Relaxed crystal structures

CuZnF5 (P21/c), relaxed in r2SCAN+U:
{"group": "P2_1/c", "cell": {"a": 4.993, "b": 9.582, "c": 7.15, "beta": 110.18}, "sites": [["Cu", "4e", 0.0912, 0.2445, 0.4016], ["Zn", "4e", 0.48, 0.0101, 0.742], ["F", "4e", 0.1303, 0.5876, 0.2039], ["F", "4e", 0.1171, 0.1912, 0.6598], ["F", "4e", 0.2377, 0.6494, 0.6452], ["F", "4e", 0.3343, 0.1042, 0.0091], ["F", "4e", 0.4066, 0.1192, 0.4494]]}

Cu2SiF6 (Pa-3), relaxed in r2SCAN+U:
{"group": "Pa-3", "cell": {"a": 7.805}, "sites": [["Si", "4a", 0, 0, 0], ["Cu", "8c", 0.2286, 0.2286, 0.2286], ["F", "24d", 0.0851, 0.1915, 0.9436]]}

Cu2SiF6 (I4/m), relaxed in r2SCAN+U:
{"group": "I4/m", "cell": {"a": 6.314, "c": 5.846}, "sites": [["Si", "2a", 0, 0, 0], ["Cu", "4c", 0, 0.5, 0], ["F", "8h", 0.2361, 0.1411, 0], ["F", "4e", 0, 0, 0.2777]]}

Li3CuF6 (R-3), relaxed in r2SCAN+U:
{"group": "R-3", "cell": {"a": 8.352, "c": 9.902}, "sites": [["Cu", "3a", 0, 0, 0], ["Cu", "3b", 0, 0, 0.5], ["Li", "18f", 0.0421, 0.2668, 0.2093], ["F", "18f", 0.0231, 0.1998, 0.3969], ["F", "18f", 0.1863, 0.166, 0.1173]]}

Li2Cu3F8 (P4332), relaxed in r2SCAN+U:
{"group": "P4_332", "cell": {"a": 8.495}, "sites": [["Li", "8c", 0.9988, 0.9988, 0.9988], ["Cu", "12d", 0.125, 0.3613, 0.8887], ["F", "8c", 0.396, 0.396, 0.396], ["F", "24e", 0.1086, 0.1491, 0.3762]]}

Na3CuF6 (P21/c), relaxed in r2SCAN+U:
{"group": "P2_1/n", "cell": {"a": 5.4, "b": 5.673, "c": 7.787, "beta": 90.41}, "sites": [["Cu", "2a", 0, 0, 0], ["Na", "2d", 0, 0, 0.5], ["Na", "4e", 0.5202, 0.9361, 0.2454], ["F", "4e", 0.1183, 0.0532, 0.2259], ["F", "4e", 0.7161, 0.1779, 0.0529], ["F", "4e", 0.1677, 0.2766, 0.9289]]}

Li3CuF6 (Ia-3), relaxed in r2SCAN+U:
{"group": "Ia-3", "cell": {"a": 9.247}, "sites": [["Cu", "8b", 0.25, 0.25, 0.25], ["Li", "24d", 0.46, 0, 0.25], ["F", "48e", 0.379, 0.1703, 0.3875]]}

Na3CuF6 (Ia-3), relaxed in r2SCAN+U:
{"group": "Ia-3", "cell": {"a": 10.088}, "sites": [["Cu", "8b", 0.25, 0.25, 0.25], ["Na", "24d", 0.4601, 0, 0.25], ["F", "48e", 0.3734, 0.1781, 0.3734]]}

K3CuF6 (Ia-3), relaxed in r2SCAN:
{"group": "Ia-3", "cell": {"a": 11.152}, "sites": [["Cu", "8b", 0.25, 0.25, 0.25], ["K", "24d", 0.462, 0, 0.25], ["F", "48e", 0.3649, 0.1881, 0.3609]]}

Rb3CuF6 (P21/c), relaxed in r2SCAN:
{"group": "P2_1/n", "cell": {"a": 6.427, "b": 6.234, "c": 8.944, "beta": 87.97}, "sites": [["Cu", "2a", 0, 0, 0], ["Rb", "2d", 0, 0, 0.5], ["Rb", "4e", 0.5063, 0.9779, 0.2562], ["F", "4e", 0.0706, 0.006, 0.2043], ["F", "4e", 0.7773, 0.1925, 0.0422], ["F", "4e", 0.1816, 0.2348, 0.9609]]}

CuF3 (Fd-3m), relaxed in r2SCAN:
{"group": "Fd-3m", "origin": 2, "cell": {"a": 9.948}, "sites": [["Cu", "16c", 0, 0, 0], ["F", "48f", 0.3167, 0.125, 0.125]]}

CuF3 (Fd-3m), relaxed in r2SCAN+U:
{"group": "Fd-3m", "origin": 2, "cell": {"a": 9.942}, "sites": [["Cu", "16c", 0, 0, 0], ["F", "48f", 0.3172, 0.125, 0.125]]}

K3CuF6 (P21/c), relaxed in r2SCAN:
{"group": "P2_1/n", "cell": {"a": 6.023, "b": 6.179, "c": 8.576, "beta": 89.51}, "sites": [["Cu", "2a", 0, 0, 0], ["K", "2d", 0, 0, 0.5], ["K", "4e", 0.5129, 0.9518, 0.2506], ["F", "4e", 0.0833, 0.0296, 0.2112], ["F", "4e", 0.7462, 0.1734, 0.0396], ["F", "4e", 0.1666, 0.2524, 0.9498]]}

CuSbF6 (Ia-3), relaxed in r2SCAN:
{"group": "Ia-3", "cell": {"a": 9.284}, "sites": [["Sb", "8b", 0.25, 0.25, 0.25], ["Cu", "8a", 0, 0, 0], ["F", "48e", 0.3764, 0.1801, 0.3976]]}

Na3CuF6 (R-3), relaxed in r2SCAN+U:
{"group": "R-3", "cell": {"a": 11.249, "c": 13.433}, "sites": [["Na", "3a", 0, 0, 0], ["Na", "6c", 0, 0, 0.2688], ["Na", "9e", 0.5, 0, 0], ["Na", "18f", 0.0127, 0.4799, 0.7356], ["Cu", "3b", 0, 0, 0.5], ["Cu", "9d", 0.5, 0, 0.5], ["F", "18f", 0.0119, 0.2192, 0.2123], ["F", "18f", 0.02, 0.144, 0.4169], ["F", "18f", 0.0368, 0.193, 0.9175], ["F", "18f", 0.0516, 0.4263, 0.3938]]}
